Relaxed point defects in KYTe2 (R-3m)

Each is one defect in a periodic cell, named by the atoms that it adds and removes. Nearby atoms may have rearranged, and its site needn't be the most stable one. Unless it was free, the lattice is the bulk crystal's, which may come from another functional.

K in place of one Te atom (K13Te23Y12, charge +2, atomic moments summing to 0.4 μB), relaxed in r2SCAN:
48
Lattice="-8.9843 2.5936 -8.1724 -2.2461 -9.0774 -8.1724 -11.2304 1.2968 8.1724" pbc="T T T"
Y -11.231 -3.627 -12.616
Te -13.367 -2.707 -10.576
Te -6.881 -6.524 -10.523
Te -9.135 -2.7 -10.538
K -11.294 -5.693 -9.583
K -17.982 -5.198 -8.202
K -11.248 -1.276 -8.181
K -8.593 -5.053 -7.928
K -13.917 -5.034 -7.921
Te -11.236 -3.938 -5.906
Te -13.541 -0.059 -5.864
Te -8.97 -0.033 -5.86
Te -8.971 -7.793 -5.84
Te -4.447 -7.82 -5.826
Te -20.238 -3.916 -5.797
Te -15.849 -3.846 -5.693
Te -6.609 -3.849 -5.724
Y -11.312 1.174 -4.295
Y -6.668 1.195 -4.245
Y -15.735 -6.475 -4.055
Y -11.221 -6.495 -4.124
Y -6.703 -6.505 -4.114
Y -13.488 -2.621 -4.086
Y -8.973 -2.622 -4.123
Y -15.721 1.281 -4.086
Y -18.037 -2.6 -4.003
Y -4.461 -2.55 -4.018
Te -13.456 -5.188 -2.394
Te -8.96 -5.212 -2.42
Te -15.715 -1.298 -2.374
Te -11.19 -1.263 -2.437
Te -6.763 -1.264 -2.39
Te -2.211 -1.287 -2.362
Te -17.941 2.582 -2.39
Te -13.334 2.581 -2.423
K -15.714 -3.903 -0.054
K -13.457 0.062 -0.103
K -11.194 -3.896 -0.05
K -6.763 -3.916 -0.047
K -17.965 -0.02 -0.034
K -4.486 -0.025 -0.008
K -8.988 -0.234 0.09
Te -13.46 -2.408 2.246
Te -15.669 1.266 2.339
Te -11.241 1.306 2.34
Te -8.993 -2.648 2.433
Y -11.198 -1.263 4.092
K -11.195 1.292 8.139

K in place of one Y atom (K13Te24Y11, charge -2), relaxed in r2SCAN:
48
Lattice="-8.9843 2.5936 -8.1724 -2.2461 -9.0774 -8.1724 -11.2304 1.2968 8.1724" pbc="T T T"
Y -11.225 -3.894 -12.262
Te -6.769 -6.476 -10.563
Te -13.435 -2.596 -10.551
Te -8.991 -2.63 -10.562
Te -11.232 -6.486 -10.536
K -17.989 -5.181 -8.233
K -11.2 -1.217 -8.207
K -13.451 -5.196 -8.119
K -9.021 -5.212 -8.122
K -4.577 -5.173 -8.143
K -6.765 -1.382 -8.144
K -15.626 -1.244 -8.135
Te -8.787 -7.88 -5.893
Te -11.217 -3.674 -5.893
Te -4.454 -7.792 -5.787
Te -20.21 -3.89 -5.818
Te -15.734 -3.884 -5.827
Te -6.742 -3.894 -5.781
Te -13.459 0.008 -5.767
Te -8.973 0.034 -5.79
Y -15.688 -6.475 -4.109
K -11.228 -6.486 -4.089
Y -6.77 -6.497 -4.069
Y -17.972 -2.598 -4.099
Y -13.454 -2.628 -4.088
Y -9.01 -2.616 -4.07
Y -4.488 -2.595 -4.09
Y -15.74 1.329 -4.09
Y -11.224 1.298 -4.081
Y -6.738 1.299 -4.09
Te -15.738 -1.308 -2.412
Te -11.227 -1.278 -2.351
Te -6.714 -1.265 -2.379
Te -2.236 -1.295 -2.395
Te -13.458 2.585 -2.35
Te -13.671 -5.092 -2.287
Te -8.787 -5.073 -2.271
Te -17.98 2.373 -2.286
K -13.435 -7.76 -0.057
K -11.234 -3.913 -0.06
K -13.57 -0.057 -0.043
K -4.402 -0.018 -0.035
K -8.977 0.021 0.052
Te -8.985 -2.612 2.346
Te -11.424 1.181 2.265
Te -13.496 -2.63 2.372
Te -15.761 1.297 2.37
Y -11.203 -1.277 4.064

Y in place of one Te atom (K12Te23Y13, charge +1, atomic moments summing to 1.7 μB), loosely relaxed in r2SCAN:
48
Lattice="-8.9843 2.5936 -8.1724 -2.2461 -9.0774 -8.1724 -11.2304 1.2968 8.1724" pbc="T T T"
K -11.235 -6.489 -16.28
Te -13.348 -5.251 -13.71
Y -11.25 -3.353 -12.35
Y -11.175 -6.438 -11.488
Te -6.695 -6.517 -10.47
Te -13.486 -2.535 -10.503
Te -8.994 -2.542 -10.478
K -18.05 -5.152 -8.108
K -13.495 -5.162 -8.135
K -8.97 -5.178 -8.102
K -4.47 -5.206 -8.113
K -11.203 -1.254 -8.099
K -6.746 -1.267 -8.114
Te -13.697 -0.13 -5.903
Te -8.963 -7.792 -5.776
Te -15.782 -3.918 -5.764
Te -11.231 -3.865 -5.773
Te -6.735 -3.885 -5.77
Te -20.34 -3.963 -5.545
Te -8.98 0.144 -5.532
Y -6.296 1.01 -4.152
Y -15.642 -6.492 -4.06
Y -11.209 -6.472 -4.081
Y -13.54 -2.666 -4.056
Y -4.473 -2.582 -4.063
Y -11.66 1.048 -4.14
Y -15.812 1.28 -4.06
Y -6.749 -6.478 -4.049
Y -18 -2.611 -4.008
Y -8.989 -2.606 -4.044
Te -8.998 -5.197 -2.352
Te -13.458 -5.209 -2.325
Te -11.257 -1.38 -2.341
Te -15.748 -1.31 -2.329
Te -6.692 -1.347 -2.319
Te -2.234 -1.292 -2.344
Te -17.977 2.619 -2.33
Te -13.558 2.619 -2.344
K -13.373 0.072 -0.131
K -6.858 -3.968 -0.009
K -8.975 -0.025 0.031
K -11.237 -3.976 0.063
K -4.438 0.001 0.077
Te -13.431 -2.337 2.212
Te -15.49 1.217 2.225
Te -9.032 -2.63 2.408
Te -11.179 1.328 2.378
Y -11.196 -1.223 4.107

Y in place of one Te atom (K12Te23Y13, charge +3, atomic moments summing to 1.2 μB), loosely relaxed in r2SCAN:
48
Lattice="-8.9843 2.5936 -8.1724 -2.2461 -9.0774 -8.1724 -11.2304 1.2968 8.1724" pbc="T T T"
Y -10.807 -3.08 -12.364
Y -12.083 -5.948 -11.791
Te -13.259 -2.884 -10.665
Te -6.672 -6.481 -10.384
Te -8.809 -2.386 -10.367
K -15.847 -1.492 -8.235
K -17.941 -5.213 -8.13
K -8.983 -5.181 -8.149
K -11.202 -1.292 -8.116
K -8.957 2.519 -8.138
K -13.53 -5.08 -7.942
Te -4.541 -7.798 -5.987
Te -13.781 -0.276 -5.976
Te -8.994 -7.83 -5.825
Te -11.2 -3.855 -5.76
Te -6.724 -3.832 -5.774
Te -15.855 -3.963 -5.711
Te -20.435 -3.964 -5.408
Te -9.023 0.214 -5.428
Y -6.74 -6.491 -4.243
Y -11.714 0.605 -4.231
Y -11.182 -6.468 -4.088
Y -4.466 -2.572 -4.066
Y -15.783 1.262 -4.129
Y -15.683 -6.52 -3.966
Y -13.584 -2.806 -4.028
Y -8.969 -2.664 -3.992
Y -17.929 -2.582 -3.918
Y -6.523 1.168 -3.85
Te -13.131 2.602 -2.491
Te -8.921 -5.285 -2.391
Te -13.441 -5.281 -2.292
Te -11.304 -1.533 -2.259
Te -6.701 -1.426 -2.269
Te -2.223 -1.355 -2.324
Te -15.673 -1.247 -2.327
Te -17.838 2.645 -2.32
K -13.439 0.211 -0.079
K -15.645 -3.788 0.031
K -9.02 -0.057 0.004
K -4.52 -0.095 0.014
K -11.21 -4.08 0.086
K -17.889 0.103 0.141
Te -13.387 -2.187 2.206
Te -9.033 -2.652 2.42
Te -11.192 1.384 2.387
Te -15.692 1.326 2.461
Y -11.087 -1.081 4.133

Y in place of one Te atom (K12Te23Y13, charge +5), loosely relaxed in r2SCAN:
48
Lattice="-8.9843 2.5936 -8.1724 -2.2461 -9.0774 -8.1724 -11.2304 1.2968 8.1724" pbc="T T T"
Y -11.113 -3.123 -12.409
Y -11.453 -6.423 -12.099
Te -13.383 -2.719 -10.557
Te -6.71 -6.514 -10.413
Te -8.999 -2.527 -10.438
K -17.923 -5.226 -8.161
K -11.263 -1.293 -8.143
K -13.613 -5.081 -7.969
K -8.87 -5.114 -8.009
Te -13.863 -0.243 -5.997
Te -8.959 -7.8 -5.79
Te -11.223 -3.851 -5.773
Te -4.382 -7.828 -5.652
Te -15.856 -3.931 -5.688
Te -6.697 -3.847 -5.709
Te -8.985 0.203 -5.456
Te -20.412 -4.001 -5.361
Y -11.906 0.835 -4.371
Y -11.218 -6.479 -4.095
Y -6.818 -6.447 -4.07
Y -6.14 0.996 -4.101
Y -15.85 1.288 -4.063
Y -15.59 -6.496 -3.982
Y -13.563 -2.738 -4.037
Y -8.999 -2.702 -4.003
Y -4.478 -2.588 -3.971
Y -17.901 -2.546 -3.868
Te -11.233 -1.277 -2.395
Te -13.314 2.592 -2.444
Te -13.424 -5.207 -2.284
Te -9.019 -5.241 -2.339
Te -15.673 -1.257 -2.29
Te -6.754 -1.289 -2.307
Te -2.237 -1.302 -2.295
Te -17.914 2.637 -2.294
K -6.927 -4.039 -0.067
K -13.34 0.137 -0.14
K -11.226 -3.885 0.016
K -15.681 -3.828 0.034
K -4.498 -0.042 0.036
K -20.184 3.875 -0.02
K -17.925 0.016 0.051
K -8.993 -0.174 0.169
Te -13.431 -2.212 2.237
Te -15.473 1.188 2.298
Te -11.184 1.341 2.385
Te -9.065 -2.678 2.473
Y -11.146 -1.142 4.176

Y in place of one Te atom (K12Te23Y13, charge -1), relaxed in r2SCAN:
48
Lattice="-8.9843 2.5936 -8.1724 -2.2461 -9.0774 -8.1724 -11.2304 1.2968 8.1724" pbc="T T T"
Te -13.306 -5.302 -13.764
Y -11.02 -3.552 -12.55
Y -12.502 -5.77 -10.71
Te -13.331 -2.721 -10.595
Te -6.788 -6.484 -10.48
Te -8.957 -2.533 -10.525
K -17.916 -5.243 -8.162
K -9.009 -5.176 -8.161
K -11.199 -1.358 -8.173
K -4.466 -5.232 -8.128
K -8.923 2.539 -8.131
K -13.668 -5.015 -7.741
Te -13.63 -0.183 -5.957
Te -8.959 -7.785 -5.812
Te -20.113 -3.906 -5.786
Te -11.205 -3.916 -5.753
Te -6.712 -3.931 -5.794
Te -8.901 -0.123 -5.846
Te -15.805 -3.876 -5.673
Y -11.359 0.91 -4.367
Y -11.188 -6.518 -4.053
Y -6.718 -6.504 -4.076
Y -8.924 -2.637 -4.071
Y -4.462 -2.638 -4.072
Y -15.628 1.295 -4.095
Y -15.761 -6.512 -4.001
Y -13.477 -2.641 -4.017
Y -17.956 -2.539 -4.014
Y -6.807 1.3 -4.024
Te -13.286 2.538 -2.441
Te -13.454 -5.226 -2.313
Te -8.944 -5.244 -2.349
Te -11.188 -1.358 -2.343
Te -15.682 -1.294 -2.311
Te -6.705 -1.316 -2.323
Te -2.228 -1.308 -2.32
Te -17.897 2.57 -2.336
K -13.424 0.116 -0.054
K -11.176 -3.904 0.014
K -6.816 -3.948 -0.047
K -17.891 -0.039 0.019
K -8.967 0.006 0.005
K -4.444 -0.008 0.057
Te -13.422 -2.353 2.217
Te -8.967 -2.582 2.396
Te -15.748 1.318 2.429
Te -11.227 1.335 2.417
Y -11.175 -1.235 4.11

Y in place of one Te atom (K12Te23Y13, charge -3), relaxed in r2SCAN:
48
Lattice="-8.9843 2.5936 -8.1724 -2.2461 -9.0774 -8.1724 -11.2304 1.2968 8.1724" pbc="T T T"
Y -11.242 -4.002 -12.301
Te -6.757 -6.501 -10.505
Te -13.422 -2.648 -10.51
Te -9.024 -2.61 -10.52
K -17.906 -5.201 -8.201
K -9.04 -5.219 -8.179
K -11.214 -1.289 -8.201
K -13.566 -4.898 -7.815
Te -4.495 -7.649 -6.048
Te -13.623 -0.092 -5.999
Te -8.872 -0.05 -6.006
Te -8.926 -7.756 -5.781
Te -20.184 -3.884 -5.845
Te -6.725 -3.883 -5.82
Te -11.171 -3.842 -5.756
Te -15.78 -3.842 -5.704
Y -11.271 1.297 -4.651
Y -15.741 -6.472 -4.077
Y -11.21 -6.472 -4.081
Y -6.63 -6.49 -4.133
Y -4.48 -2.61 -4.086
Y -13.396 -2.491 -4.056
Y -8.925 -2.5 -4.111
Y -15.605 1.319 -4.079
Y -6.817 1.348 -4.102
Y -18.012 -2.619 -4.005
Te -8.935 -5.163 -2.396
Te -13.431 -5.131 -2.378
Te -15.667 -1.252 -2.356
Te -6.727 -1.252 -2.35
Te -2.218 -1.288 -2.374
Te -11.114 -1.021 -2.401
Te -17.903 2.603 -2.388
Te -13.214 2.567 -2.41
Y -10.086 2.018 -1.996
K -13.414 -7.744 -0.075
K -6.811 -3.941 -0.063
K -15.718 -3.799 -0.07
K -17.903 -0.032 -0.06
K -11.208 -3.837 -0.035
K -13.472 -0.002 0.048
K -4.481 0.004 -0.037
K -8.787 -0.218 0.297
Te -11.201 1.311 2.33
Te -13.462 -2.619 2.356
Te -15.732 1.308 2.367
Te -8.97 -2.67 2.451
Y -11.226 -1.323 4.085

Y in place of one Te atom (K12Te23Y13, charge +2, atomic moments summing to 0.5 μB), loosely relaxed in r2SCAN:
48
Lattice="-8.9843 2.5936 -8.1724 -2.2461 -9.0774 -8.1724 -11.2304 1.2968 8.1724" pbc="T T T"
Y -10.769 -3.152 -12.292
Y -12.118 -5.927 -11.814
Te -13.3 -2.831 -10.66
Te -6.672 -6.491 -10.401
Te -8.759 -2.397 -10.326
K -8.99 -5.192 -8.161
K -15.818 -1.47 -8.238
K -17.951 -5.205 -8.129
K -11.2 -1.283 -8.106
K -8.98 2.54 -8.128
K -13.521 -5.105 -7.98
Te -4.592 -7.772 -6.017
Te -13.752 -0.237 -5.953
Te -9.011 -7.813 -5.826
Te -11.21 -3.86 -5.766
Te -6.738 -3.833 -5.787
Te -15.825 -3.965 -5.725
Te -20.368 -3.955 -5.482
Te -9.021 0.18 -5.479
Y -6.736 -6.487 -4.228
Y -11.191 -6.472 -4.08
Y -4.458 -2.619 -4.064
Y -11.665 0.625 -4.137
Y -15.752 1.286 -4.116
Y -15.68 -6.522 -3.975
Y -13.57 -2.774 -4.042
Y -8.965 -2.652 -4.008
Y -17.918 -2.593 -3.937
Y -6.542 1.18 -3.894
Te -13.235 2.612 -2.474
Te -8.933 -5.269 -2.388
Te -13.448 -5.266 -2.3
Te -6.701 -1.408 -2.293
Te -2.227 -1.354 -2.321
Te -15.667 -1.248 -2.331
Te -17.861 2.648 -2.323
Te -11.286 -1.572 -2.223
K -13.431 0.183 -0.062
K -15.658 -3.782 0.028
K -9.009 -0.059 -0.002
K -4.538 -0.098 0.012
K -11.215 -4.095 0.111
K -17.874 0.125 0.158
Te -13.408 -2.236 2.225
Te -9.025 -2.646 2.427
Te -11.191 1.369 2.387
Te -15.675 1.321 2.458
Y -11.11 -1.12 4.131

Y in place of one Te atom (K12Te23Y13, charge +4, atomic moments summing to 0.7 μB), loosely relaxed in r2SCAN:
48
Lattice="-8.9843 2.5936 -8.1724 -2.2461 -9.0774 -8.1724 -11.2304 1.2968 8.1724" pbc="T T T"
Te -9.286 -5.296 -13.426
Y -10.748 -2.999 -12.3
Y -12.273 -5.838 -12.061
Te -13.254 -2.919 -10.701
Te -6.696 -6.526 -10.373
Te -8.776 -2.359 -10.29
K -17.884 -5.226 -8.169
K -15.877 -1.492 -8.242
K -11.231 -1.293 -8.116
K -8.968 2.518 -8.135
K -8.875 -5.114 -8.047
K -13.577 -5.029 -7.911
Te -4.675 -7.697 -6.178
Te -13.816 -0.312 -5.982
Te -9.023 -7.842 -5.845
Te -11.204 -3.838 -5.76
Te -6.707 -3.783 -5.757
Te -15.895 -3.97 -5.68
Te -9.024 0.311 -5.299
Y -6.782 -6.465 -4.285
Y -11.761 0.52 -4.205
Y -11.186 -6.463 -4.093
Y -4.428 -2.598 -4.06
Y -15.808 1.25 -4.15
Y -13.603 -2.831 -4.024
Y -8.981 -2.672 -3.982
Y -6.344 1.073 -3.982
Y -15.646 -6.524 -3.948
Y -17.924 -2.589 -3.848
Te -13.051 2.624 -2.536
Te -8.924 -5.286 -2.397
Te -13.435 -5.289 -2.277
Te -6.708 -1.401 -2.299
Te -2.219 -1.362 -2.309
Te -15.655 -1.224 -2.326
Te -17.816 2.663 -2.315
Te -11.306 -1.58 -2.229
K -13.389 0.215 -0.115
K -15.623 -3.707 -0.002
K -4.576 -0.166 -0.008
K -11.224 -4.126 0.11
K -9.047 -0.211 0.101
K -17.846 0.133 0.14
Te -13.357 -2.171 2.207
Te -15.579 1.274 2.394
Te -11.184 1.393 2.38
Te -9.069 -2.706 2.464
Y -11.073 -1.053 4.159

Y in place of one K atom (K11Te24Y13, charge +2), relaxed in r2SCAN:
48
Lattice="-8.9843 2.5936 -8.1724 -2.2461 -9.0774 -8.1724 -11.2304 1.2968 8.1724" pbc="T T T"
Y -11.226 -3.887 -12.343
Te -11.232 -6.487 -10.665
Te -6.805 -6.46 -10.589
Te -8.994 -2.664 -10.591
Te -13.477 -2.647 -10.617
K -17.829 -5.191 -8.172
K -13.451 -5.231 -8.173
K -9.035 -5.216 -8.174
K -4.537 -5.114 -8.174
K -11.3 -1.42 -8.177
K -6.694 -1.373 -8.174
Te -4.385 -7.853 -6.062
Te -20.323 -3.956 -6.068
Te -8.989 0.127 -6.061
Te -6.739 -3.892 -5.812
Te -13.515 -0.022 -5.786
Te -9.045 -7.799 -5.732
Te -15.679 -3.919 -5.731
Te -11.275 -3.928 -5.732
Y -11.222 1.299 -4.179
Y -6.729 1.297 -4.17
Y -6.768 -6.475 -4.127
Y -17.942 -2.579 -4.105
Y -8.989 -2.623 -4.128
Y -4.52 -2.611 -4.071
Y -15.732 -6.487 -4.004
Y -11.24 -6.487 -3.996
Y -13.474 -2.565 -4.049
Y -15.696 1.285 -4.047
Te -8.947 -5.165 -2.388
Te -15.724 -1.299 -2.363
Te -11.188 -1.26 -2.444
Te -6.783 -1.271 -2.445
Te -13.418 2.609 -2.443
Te -13.473 -5.316 -2.114
Te -2.139 -1.236 -2.107
Te -18.077 2.663 -2.114
K -6.739 -3.892 -0.001
K -11.162 -3.771 0
K -13.427 0.026 -0.002
K -9.01 0.041 -0.003
K -4.634 0 -0.004
Y -0.002 -0.001 -0.003
Te -13.468 -2.528 2.415
Te -8.986 -2.542 2.441
Te -15.658 1.269 2.414
Te -11.229 1.297 2.49
Y -11.237 -1.304 4.167

Te in place of one Y atom (K23Te47Y22, charge +1), relaxed in r2SCAN:
92
Lattice="13.4765 -2.5936 8.1724 11.2304 11.671 0 0 2.5936 16.3447" pbc="T T T"
Te 2.249 1.297 2.377
Te 8.988 5.182 2.378
Te 11.233 9.077 2.374
Y 6.734 -1.293 4.083
Y 4.495 2.597 4.087
Y 8.979 2.597 4.089
Y 6.736 6.48 4.088
Y 11.23 6.485 4.088
Y 13.477 10.373 4.087
Te 4.497 0 5.795
Te 8.99 -0.012 5.809
Te 6.742 3.886 5.797
Te 11.23 3.883 5.793
Te 8.983 7.778 5.798
Te 13.483 7.776 5.8
Te 17.974 7.783 5.808
Te 11.232 11.669 5.799
K 2.263 1.306 8.145
K 13.48 -2.579 8.195
K 6.745 1.301 8.167
K 11.24 1.303 8.178
K 15.721 1.304 8.181
K 4.497 5.192 8.157
K 8.988 5.179 8.165
K 13.47 5.179 8.168
K 17.961 5.181 8.179
K 11.226 9.062 8.151
K 15.721 9.082 8.158
K 20.214 9.074 8.189
Te 11.226 -1.294 10.547
Te 4.498 2.6 10.549
Te 8.985 2.593 10.55
Te 6.736 6.499 10.539
Te 11.23 6.483 10.55
Te 15.718 6.497 10.537
Te 17.961 10.372 10.537
Te 13.478 2.599 10.554
Te 17.965 2.596 10.551
Te 20.21 6.484 10.551
Te 9.028 10.401 10.596
Te 13.427 10.403 10.593
Y 8.993 0 12.259
Y 13.478 -0.002 12.258
Y 2.267 3.93 12.257
Y 6.749 3.89 12.253
Y 11.233 3.884 12.254
Y 15.729 3.887 12.258
Y 8.963 7.739 12.261
Y 13.497 7.743 12.259
Y 17.974 7.778 12.264
Y 22.465 7.779 12.258
Te 11.23 11.671 12.261
Y 15.772 11.672 12.256
Te 11.228 9.136 13.929
Te 13.433 12.942 13.923
Te 6.73 1.31 13.981
Te 11.228 1.3 13.972
Te 15.719 1.303 13.968
Te 4.495 5.172 13.979
Te 8.995 5.194 13.986
Te 13.469 5.196 13.979
Te 17.964 5.192 13.967
Te 6.734 9.071 13.97
Te 15.72 9.08 13.966
Te 20.215 9.082 13.968
K 13.473 2.593 16.327
K 15.725 6.487 16.339
K 20.213 6.484 16.32
K 17.972 10.374 16.344
K 22.453 10.379 16.324
K 4.495 2.594 16.371
K 8.983 2.591 16.354
K 6.735 6.481 16.362
K 11.234 6.484 16.365
K 8.968 10.367 16.374
K 13.489 10.369 16.368
Te 6.743 3.887 18.725
Te 11.238 3.885 18.712
Te 15.713 3.884 18.707
Te 13.479 7.777 18.721
Te 17.978 7.77 18.71
Te 15.728 11.665 18.721
Te 20.216 11.665 18.724
Te 13.477 -0.057 18.763
Y 11.21 1.335 20.431
Y 13.474 5.193 20.438
Y 17.959 5.188 20.438
Y 15.715 9.077 20.431
Y 20.165 9.077 20.437
Te 13.479 2.592 22.14
Te 15.722 6.483 22.141
Te 22.508 10.348 22.101

One K vacancy (K22Te46Y23, charge -1), relaxed in r2SCAN:
91
Lattice="13.4765 -2.5936 8.1724 11.2304 11.671 0 0 2.5936 16.3447" pbc="T T T"
Te 2.226 1.283 2.41
Te 8.981 5.203 2.365
Te 11.226 9.09 2.419
Y 6.737 -1.296 4.087
Y 4.467 2.578 4.084
Y 8.98 2.599 4.073
Y 6.732 6.479 4.082
Y 11.232 6.497 4.091
Y 13.46 10.379 4.091
Te 4.499 -0.005 5.812
Te 8.987 0.008 5.785
Te 6.733 3.887 5.792
Te 11.228 3.876 5.798
Te 8.97 7.769 5.809
Te 13.486 7.771 5.819
Te 17.982 7.784 5.806
Te 11.226 11.668 5.831
K 11.284 1.201 8.169
K 15.67 1.198 8.169
K 2.252 1.296 8.169
K 6.752 1.289 8.168
K 4.499 5.194 8.171
K 8.988 5.172 8.169
K 13.474 5.17 8.172
K 17.973 5.186 8.176
K 11.225 9.068 8.172
K 15.736 9.075 8.174
K 20.322 9.082 8.175
Te 4.505 2.599 10.528
Te 9 2.583 10.542
Te 17.955 2.586 10.539
Te 6.745 6.482 10.55
Te 11.231 6.478 10.547
Te 15.721 6.483 10.548
Te 8.984 10.365 10.535
Te 13.478 10.366 10.529
Te 17.977 10.371 10.544
Te 11.242 -1.304 10.591
Te 13.475 2.59 10.553
Te 20.207 6.485 10.558
Y 8.997 -0.012 12.266
Y 13.475 -0.019 12.264
Y 2.237 3.886 12.254
Y 6.745 3.879 12.255
Y 11.233 3.883 12.263
Y 15.72 3.884 12.258
Y 8.988 7.787 12.26
Y 13.475 7.789 12.255
Y 17.963 7.793 12.264
Y 22.47 7.786 12.264
Y 11.232 11.692 12.256
Y 15.71 11.683 12.253
Te 13.465 12.977 13.928
Te 6.729 1.301 13.976
Te 11.229 1.306 13.99
Te 15.723 1.307 13.984
Te 4.501 5.187 13.96
Te 8.988 5.19 13.97
Te 13.476 5.194 13.97
Te 17.962 5.19 13.969
Te 6.753 9.086 13.979
Te 11.232 9.082 13.965
Te 15.708 9.087 13.976
Te 20.203 9.073 13.991
K 4.384 2.59 16.344
K 8.97 2.597 16.345
K 13.482 2.605 16.347
K 6.735 6.485 16.342
K 11.233 6.501 16.346
K 15.719 6.499 16.349
K 20.208 6.479 16.348
K 9.038 10.474 16.349
K 13.422 10.471 16.349
K 17.955 10.383 16.351
K 22.453 10.376 16.351
Te 13.479 0.004 18.688
Te 6.723 3.887 18.713
Te 11.221 3.9 18.7
Te 15.737 3.903 18.709
Te 13.48 7.797 18.72
Te 17.974 7.786 18.726
Te 15.719 11.664 18.734
Te 20.206 11.677 18.708
Y 11.245 1.293 20.428
Y 13.475 5.175 20.427
Y 17.976 5.194 20.437
Y 15.726 9.073 20.445
Y 20.239 9.094 20.435
Te 13.481 2.582 22.099
Te 22.48 10.389 22.11
Te 15.726 6.469 22.154
